Relaxed structures from a DFT study of P on Si's site next to a vacancy of Si in HfSiO4 (I41/amd)

They can include metastable forms and reference structures, such as a clean host or a free molecule. Learned potentials proposed many of the starting structures, and made any amorphous part.

A periodic cell (Hf30O120PSi28, net moment 1 μB), relaxed in HSE06:
179
Lattice="9.8859 3.2953 8.9375 3.2953 -9.8859 -8.9375 -3.2953 9.8859 -8.9375" pbc="T T T"
O 0.006 1.221 -16.012
Si 0.006 0.019 -14.908
O 1.227 -3.241 -14.48
O 1.222 0.029 -13.832
Hf 3.303 0.158 -13.391
Si 0 3.288 -13.416
O 3.301 2.144 -13.018
O 0.001 4.504 -12.352
O 0.014 2.074 -12.344
O 4.123 -2.528 -12.017
Si 3.308 3.358 -11.927
O 2.111 -0.023 -11.555
O 4.509 0.061 -11.523
O -2.076 6.581 -11.497
O 4.536 -3.048 -10.9
O 2.091 3.323 -10.874
O 4.519 3.321 -10.859
O 1.999 -3.299 -10.67
Hf 0.008 3.277 -10.463
P 3.298 -6.567 -10.449
Si 3.298 0.017 -10.441
Hf 6.601 3.303 -10.432
O 6.604 -1.194 -10.018
O 0.021 1.195 -10.033
O 6.604 1.225 -10.012
O 0.001 5.35 -10.026
O 3.294 -7.746 -9.45
O 3.342 -5.407 -9.447
O 3.284 1.237 -9.379
O 3.298 5.374 -9.365
O 3.304 -1.167 -9.348
Hf 3.146 -3.232 -9.083
Si 0.002 -0.006 -8.934
Si 6.598 0.013 -8.934
Hf 3.303 3.299 -8.946
Si -0.001 6.558 -8.944
O 5.357 -3.311 -8.628
O 1.225 3.217 -8.583
O 5.386 3.294 -8.528
O 7.815 3.303 -8.525
O 1.173 -3.292 -8.398
O 5.363 -6.597 -7.879
O 1.211 -0.009 -7.855
O 5.381 0.024 -7.864
O 7.811 0.004 -7.857
O -1.221 6.561 -7.877
O 1.218 6.558 -7.88
Si 6.529 -3.285 -7.502
Si 0.006 3.186 -7.529
Si 6.598 3.297 -7.452
Hf 3.29 -6.562 -7.422
Hf 3.295 -0.003 -7.441
Hf 3.285 6.597 -7.442
O 3.282 -4.522 -7.062
O 3.28 -2.062 -7.039
O 3.298 2.086 -7.035
O 9.872 2.091 -7.034
O 3.27 4.506 -7.037
O 0.003 4.436 -6.529
O 6.542 -4.494 -6.414
O 6.54 -2.077 -6.409
O 0.001 2.041 -6.399
O 6.601 2.086 -6.373
O 6.596 4.508 -6.377
O 0.002 8.642 -6.177
Hf 6.594 -6.552 -5.995
Si 3.273 -3.295 -5.999
Hf 6.595 0.003 -5.958
Si 3.293 3.296 -5.956
Hf 0.004 0 -5.928
Hf 0.003 6.4 -5.95
Hf 6.566 6.591 -5.95
O 4.507 -6.597 -5.559
O 2.079 6.646 -5.555
O 8.673 6.578 -5.553
O 2.086 0.005 -5.535
O 4.51 0.011 -5.537
O 8.688 -0.017 -5.538
O 4.493 6.556 -5.536
O 2.068 -3.304 -4.902
O 4.485 -3.298 -4.907
O 8.648 -3.288 -4.897
O 2.093 3.289 -4.863
O 4.511 3.305 -4.882
O 8.68 3.315 -4.892
O 2.077 9.882 -4.865
Hf -0.008 3.407 -4.555
Hf 6.562 -3.268 -4.501
Si 3.297 0.005 -4.459
Si 9.91 -0.001 -4.454
Hf 6.599 3.29 -4.478
Si 3.272 6.604 -4.458
O -0.015 5.333 -4.289
O 6.595 -5.342 -4.087
O 6.575 -1.205 -4.064
O 6.585 1.215 -4.054
O 6.59 5.372 -4.06
O 0.006 1.233 -4.037
O 6.589 7.799 -4.048
O 9.889 -5.361 -3.39
O 3.289 -1.212 -3.385
O 9.888 -1.226 -3.4
O 3.291 1.216 -3.379
O 9.883 1.225 -3.402
O 3.258 5.388 -3.379
O 3.409 7.814 -3.385
Hf 3.291 -3.3 -2.998
Hf 9.842 -3.272 -2.966
Si 0.014 0.026 -2.971
Si 6.585 0.002 -2.97
Hf 3.324 3.292 -2.978
Hf 9.878 3.271 -2.977
Si 6.607 6.583 -2.985
Hf 3.318 9.895 -2.975
O 5.371 -3.291 -2.579
O 7.79 -3.291 -2.577
O 5.375 3.294 -2.569
O 7.796 3.294 -2.57
O 5.389 9.899 -2.555
O 12.001 -3.271 -2.48
O 1.178 3.308 -2.495
O 1.218 0.01 -1.869
O 5.356 -0.002 -1.899
O 7.779 -0.005 -1.893
O 5.409 6.571 -1.892
O 7.819 6.583 -1.921
Si 6.579 -3.293 -1.495
Hf 3.302 -0.03 -1.457
Hf 9.975 -0.001 -1.459
Si 6.588 3.289 -1.488
Hf 3.363 6.601 -1.496
Si 6.601 9.877 -1.481
O 9.885 -4.511 -1.073
O 3.289 -2.11 -1.081
O 9.852 -2.098 -1.069
O 3.294 2.063 -1.062
O 9.878 2.088 -1.075
O 3.303 4.494 -1.091
O 6.581 -2.091 -0.41
O 6.567 2.081 -0.41
O 6.583 4.503 -0.416
O 6.59 8.663 -0.412
O 6.597 11.093 -0.404
Si 9.879 -3.3 0.006
Hf 6.596 -0.008 -0.004
Si 3.292 3.288 -0.007
Hf 6.596 6.582 0.003
Hf 6.598 13.143 -0.002
O 8.671 6.505 0.359
O 4.5 6.6 0.413
O 2.084 -0.077 0.48
O 4.498 -0.087 0.471
O 8.629 0.007 0.452
O 8.675 -3.31 1.09
O 11.111 -3.283 1.062
O 4.497 3.305 1.079
O 8.667 3.295 1.071
Si 9.815 0.003 1.543
Hf 6.598 3.291 1.49
Hf 6.6 9.884 1.51
Si 3.297 -0.092 1.57
O 6.604 -1.213 1.92
O 6.563 1.219 1.917
O 6.584 5.377 1.903
O 6.62 7.798 1.908
O 9.822 -1.219 2.605
O 3.302 1.201 2.573
O 9.827 1.217 2.615
Si 6.585 0.004 2.987
Si 6.582 6.586 2.986
O 5.371 3.312 3.396
O 7.798 3.303 3.394
O 7.791 0.023 4.073
O 7.783 6.574 4.077
Hf 9.881 0.006 4.485
Si 6.589 3.313 4.47
O 9.905 2.091 4.912
O 6.591 2.098 5.546
O 8.686 3.3 7.048

A periodic cell (Hf30O120PSi28, net moment 1 μB), relaxed in DD-r2SCAN (26.9% exact exchange):
179
Lattice="9.8282 3.2761 8.9057 3.2761 -9.8282 -8.9057 -3.2761 9.8282 -8.9057" pbc="T T T"
O 0.012 1.217 -15.945
Si 0.011 0.02 -14.849
O 1.226 -3.218 -14.419
O 1.223 0.028 -13.781
Si 0.006 3.269 -13.362
Hf 3.289 0.15 -13.335
O 3.286 2.127 -12.961
O 0.018 2.061 -12.298
O 0.005 4.48 -12.305
O 4.094 -2.495 -11.973
Si 3.293 3.337 -11.879
O 2.102 -0.023 -11.503
O 4.49 0.059 -11.472
O -2.057 6.545 -11.448
O 4.512 -3.025 -10.864
O 2.082 3.305 -10.834
O 4.499 3.303 -10.819
O 1.994 -3.281 -10.636
P 3.285 -6.529 -10.406
Si 3.284 0.018 -10.398
Hf 0.012 3.259 -10.418
Hf 6.567 3.285 -10.39
O 6.571 -1.188 -9.973
O 0.026 1.191 -9.987
O 6.57 1.22 -9.968
O 0.006 5.319 -9.979
O 3.28 -7.703 -9.416
O 3.33 -5.375 -9.411
O 3.29 -1.159 -9.311
O 3.269 1.234 -9.345
O 3.284 5.342 -9.33
Hf 3.138 -3.215 -9.051
Si 0.007 -0.004 -8.897
Si 6.565 0.013 -8.898
Hf 3.288 3.282 -8.908
Si 0.004 6.522 -8.906
Hf -3.263 9.795 -8.903
O 5.325 -3.291 -8.59
O 1.223 3.203 -8.541
O 5.358 3.276 -8.489
O 7.776 3.286 -8.486
O 1.177 -3.272 -8.364
O 5.335 -6.561 -7.85
O 1.21 -0.007 -7.825
O 5.354 0.026 -7.836
O 7.772 0.005 -7.829
O -1.21 6.527 -7.847
O 1.218 6.524 -7.85
Si 6.493 -3.266 -7.471
Si 0.01 3.173 -7.494
Hf 3.277 -6.523 -7.391
Hf 3.281 -0.002 -7.41
Si 6.564 3.279 -7.42
Hf 3.272 6.56 -7.411
O 3.27 -4.496 -7.029
O 3.268 -2.047 -7.006
O 3.284 2.074 -7.001
O 9.818 2.079 -7.001
O 3.255 4.483 -7.002
O 0.006 4.416 -6.499
O 6.506 -4.47 -6.391
O 6.505 -2.063 -6.387
O 0.006 2.031 -6.373
O 6.563 4.485 -6.354
O 6.568 2.073 -6.349
O 0.007 8.588 -6.155
Hf 6.561 -6.516 -5.967
Si 3.26 -3.275 -5.973
Hf 0.009 0.002 -5.902
Hf 6.562 0.004 -5.932
Si 3.279 3.278 -5.93
Hf 0.009 6.369 -5.919
Hf 6.535 6.554 -5.924
O 4.488 -6.558 -5.529
O 2.077 0.007 -5.507
O 4.491 0.013 -5.509
O 8.64 -0.016 -5.51
O 4.476 6.518 -5.508
O 8.626 6.542 -5.524
O 2.073 6.611 -5.526
O 2.06 -3.284 -4.884
O 4.465 -3.279 -4.887
O 8.601 -3.269 -4.879
O 4.491 3.287 -4.863
O 8.633 3.299 -4.873
O 2.084 3.269 -4.844
O 2.069 9.822 -4.846
Hf 6.529 -3.249 -4.48
Hf 6.566 3.273 -4.457
Hf -0.003 3.388 -4.529
Si 3.284 0.006 -4.439
Si 9.857 0.001 -4.434
Si 3.26 6.566 -4.439
O -0.004 5.308 -4.258
O 6.561 -5.311 -4.064
O 6.543 -1.199 -4.041
O 0.011 1.233 -4.012
O 6.552 1.211 -4.03
O 6.557 5.341 -4.036
O 6.555 7.758 -4.025
O 9.837 -5.328 -3.377
O 3.275 -1.205 -3.372
O 9.833 -1.22 -3.388
O 3.277 1.211 -3.366
O 9.827 1.221 -3.389
O 3.244 5.355 -3.368
O 3.391 7.771 -3.372
Hf 3.277 -3.28 -2.983
Hf 9.792 -3.252 -2.951
Si 0.02 0.028 -2.955
Si 6.554 0.003 -2.955
Hf 3.307 3.274 -2.963
Hf 9.825 3.254 -2.96
Si 6.572 6.547 -2.969
Hf 3.304 9.838 -2.959
O 5.343 -3.271 -2.561
O 7.751 -3.272 -2.559
O 5.346 3.276 -2.551
O 7.757 3.277 -2.551
O 11.934 -3.251 -2.462
O 1.178 3.287 -2.477
O 5.361 9.843 -2.538
O 1.218 0.012 -1.861
O 5.33 -0.001 -1.892
O 7.743 -0.004 -1.886
O 5.378 6.534 -1.885
O 7.778 6.546 -1.912
Si 6.546 -3.273 -1.485
Hf 9.919 0 -1.452
Si 6.554 3.271 -1.478
Hf 3.342 6.563 -1.488
Si 6.568 9.822 -1.471
Hf 3.288 -0.029 -1.447
O 9.834 -4.485 -1.06
O 3.276 -2.095 -1.068
O 9.798 -2.083 -1.058
O 9.825 2.076 -1.062
O 3.286 4.471 -1.079
O 3.28 2.05 -1.049
O 6.548 -2.075 -0.408
O 6.534 2.069 -0.407
O 6.548 4.48 -0.413
O 6.556 8.613 -0.41
O 6.564 11.032 -0.402
Si 9.827 -3.279 0.011
Hf 6.563 -0.007 0.002
Si 3.278 3.27 -0.002
Hf 6.561 6.546 0.008
O 8.623 6.47 0.368
O 4.477 6.562 0.419
O 2.076 -0.076 0.488
O 4.479 -0.086 0.479
O 8.585 0.01 0.457
O 8.628 -3.29 1.087
O 11.055 -3.263 1.057
O 4.477 3.286 1.076
O 8.62 3.278 1.068
Si 9.768 0.005 1.539
Hf 6.564 3.274 1.49
Hf 6.567 9.828 1.509
Si 3.284 -0.091 1.569
O 6.573 -1.206 1.921
O 6.529 1.215 1.92
O 6.55 5.345 1.905
O 6.586 7.755 1.91
O 9.772 -1.212 2.595
O 3.289 1.193 2.567
O 9.777 1.213 2.605
Si 6.552 0.004 2.982
Si 6.549 6.549 2.98
O 5.343 3.293 3.393
O 7.76 3.285 3.391
O 7.753 0.025 4.059
O 7.744 6.537 4.065
Hf 9.829 0.008 4.473
Si 6.556 3.294 4.459
O 9.852 2.08 4.902
O 6.557 2.085 5.527
O 8.639 3.283 7.023

A periodic cell (Hf30O120PSi28, net moment 1 μB), relaxed in r2SCAN:
179
Lattice="9.8719 3.2906 8.956 3.2906 -9.8719 -8.956 -3.2906 9.8719 -8.956" pbc="T T T"
O 0.011 1.224 -16.036
Si 0.011 0.02 -14.933
O 1.234 -3.232 -14.5
O 1.229 0.027 -13.856
Hf 3.304 0.147 -13.408
Si 0.005 3.284 -13.437
O 3.301 2.132 -13.037
O 0.018 2.068 -12.365
O 0.005 4.502 -12.373
Si 3.308 3.35 -11.946
O 2.109 -0.025 -11.57
O 4.513 0.059 -11.537
O -2.064 6.574 -11.515
O 4.534 -3.032 -10.927
O 2.089 3.317 -10.893
O 4.521 3.316 -10.878
O 2.005 -3.298 -10.701
P 3.299 -6.557 -10.465
Si 3.298 0.018 -10.456
Hf 0.012 3.274 -10.477
Hf 6.597 3.299 -10.449
O 6.601 -1.195 -10.032
O 0.026 1.199 -10.045
O 6.6 1.228 -10.026
O 0.006 5.341 -10.037
O 3.294 -7.739 -9.465
O 3.347 -5.394 -9.463
O 3.303 -1.167 -9.363
O 3.284 1.241 -9.395
O 3.299 5.363 -9.381
Hf 3.149 -3.228 -9.105
Hf 3.303 3.296 -8.958
Si 0.004 6.551 -8.956
Hf -3.277 9.838 -8.954
Si 0.007 -0.004 -8.947
Si 6.594 0.013 -8.948
O 5.346 -3.305 -8.644
O 1.23 3.219 -8.59
O 5.379 3.29 -8.539
O 7.813 3.3 -8.536
O 1.183 -3.286 -8.415
O 5.357 -6.59 -7.892
O 1.218 -0.006 -7.867
O 5.375 0.025 -7.879
O 7.808 0.004 -7.871
O -1.217 6.556 -7.889
O 1.226 6.552 -7.892
Si 6.52 -3.281 -7.515
Hf 3.295 -0.002 -7.451
Si 0.01 3.188 -7.535
Si 6.594 3.293 -7.462
Hf 3.286 6.589 -7.452
Hf 3.291 -6.552 -7.432
O 3.284 -4.518 -7.069
O 3.282 -2.054 -7.046
O 3.299 2.081 -7.042
O 9.861 2.086 -7.041
O 3.271 4.505 -7.044
O 0.006 4.439 -6.53
O 6.533 -4.493 -6.426
O 6.532 -2.071 -6.421
O 0.005 2.039 -6.406
O 6.597 2.08 -6.383
O 6.593 4.507 -6.388
O 0.008 8.623 -6.188
Hf 6.59 -6.546 -6.002
Si 3.274 -3.289 -6.007
Hf 6.591 0.003 -5.965
Si 3.293 3.293 -5.964
Hf 0.009 6.4 -5.951
Hf 6.563 6.583 -5.957
Hf 0.009 0.003 -5.935
O 4.51 -6.588 -5.562
O 2.08 6.64 -5.561
O 8.662 6.57 -5.557
O 2.084 0.007 -5.54
O 4.513 0.013 -5.541
O 8.677 -0.017 -5.542
O 4.497 6.546 -5.54
O 2.067 -3.298 -4.909
O 4.487 -3.293 -4.913
O 8.636 -3.284 -4.905
O 2.09 3.286 -4.87
O 4.513 3.302 -4.888
O 8.67 3.312 -4.898
O 2.078 9.864 -4.87
Hf -0.003 3.405 -4.553
Hf 6.557 -3.264 -4.506
Si 3.298 0.006 -4.463
Si 9.9 0.001 -4.458
Hf 6.595 3.287 -4.482
Si 3.273 6.597 -4.463
O -0.007 5.337 -4.278
O 6.59 -5.334 -4.088
O 6.571 -1.207 -4.066
O 6.581 1.218 -4.055
O 6.585 5.362 -4.061
O 0.011 1.241 -4.037
O 6.584 7.794 -4.05
O 9.881 -5.349 -3.394
O 3.29 -1.213 -3.39
O 9.878 -1.228 -3.404
O 3.291 1.219 -3.383
O 9.87 1.227 -3.404
O 3.255 5.378 -3.384
O 3.414 7.808 -3.389
O 0.826 7.359 -3.112
Hf 3.292 -3.294 -2.999
Hf 9.834 -3.267 -2.966
Si 0.02 0.029 -2.972
Si 6.582 0.002 -2.971
Hf 3.323 3.289 -2.979
Hf 9.868 3.269 -2.977
Si 6.602 6.576 -2.986
Hf 3.32 9.882 -2.976
O 5.365 -3.286 -2.578
O 7.787 -3.287 -2.576
O 5.368 3.291 -2.567
O 7.793 3.291 -2.567
O 5.384 9.889 -2.554
O 11.985 -3.263 -2.481
O 1.185 3.303 -2.497
O 1.225 0.012 -1.87
O 5.351 -0.002 -1.901
O 7.779 -0.005 -1.895
O 5.402 6.563 -1.893
O 7.816 6.575 -1.921
Si 6.575 -3.288 -1.493
Hf 3.302 -0.029 -1.455
Hf 9.965 0 -1.459
Si 6.583 3.285 -1.486
Hf 3.359 6.593 -1.498
Si 6.598 9.866 -1.48
O 9.877 -4.506 -1.068
O 3.29 -2.102 -1.075
O 9.842 -2.089 -1.065
O 3.295 2.057 -1.057
O 9.87 2.083 -1.069
O 3.301 4.492 -1.087
O 6.578 -2.083 -0.408
O 6.562 2.075 -0.407
O 6.578 4.501 -0.413
O 6.585 8.649 -0.411
O 6.593 11.083 -0.402
Si 9.87 -3.294 0.011
Hf 6.592 -0.007 0.001
Si 3.292 3.284 -0.001
Hf 6.589 6.575 0.008
O 8.659 6.501 0.37
O 4.499 6.591 0.42
O 2.084 -0.075 0.489
O 4.501 -0.086 0.479
O 8.621 0.01 0.458
O 8.665 -3.305 1.096
O 11.106 -3.277 1.065
O 4.499 3.301 1.084
O 8.656 3.292 1.076
Si 9.81 0.006 1.548
Hf 6.593 3.288 1.499
Hf 6.596 9.872 1.518
Si 3.299 -0.092 1.579
O 6.602 -1.214 1.93
O 6.557 1.222 1.929
O 6.579 5.367 1.914
O 6.615 7.792 1.919
O 9.817 -1.219 2.61
O 3.304 1.2 2.584
O 9.822 1.221 2.621
Si 6.582 0.004 2.999
Si 6.578 6.578 2.997
O 5.364 3.309 3.411
O 7.796 3.3 3.408
O 7.791 0.026 4.083
O 7.781 6.567 4.089
Hf 9.874 0.009 4.498
Si 6.585 3.309 4.484
O 9.897 2.088 4.928
O 6.587 2.092 5.56
O 8.675 3.297 7.064
